Relaxed crystal structures

Rb2ZrS3 (Cmcm), relaxed in PBE:
{"group": "Cmcm", "cell": {"a": 12.569, "b": 8.833, "c": 6.902}, "sites": [["Rb", "8g", 0.1598, 0.1606, 0.25], ["Zr", "4c", 0, 0.5856, 0.25], ["S", "4c", 0, 0.8523, 0.25], ["S", "8e", 0.3635, 0, 0]]}

RbIrS2 (R-3m), relaxed in PBE:
{"group": "R-3m", "cell": {"a": 3.764, "c": 20.967}, "sites": [["Rb", "3a", 0, 0, 0], ["Ir", "3b", 0, 0, 0.5], ["S", "6c", 0, 0, 0.2185]]}

Rb3VS4 (I-43m), relaxed in PBE:
{"group": "I-43m", "cell": {"a": 8.058}, "sites": [["V", "2a", 0, 0, 0], ["Rb", "6b", 0, 0.5, 0.5], ["S", "8c", 0.1557, 0.1557, 0.1557]]}
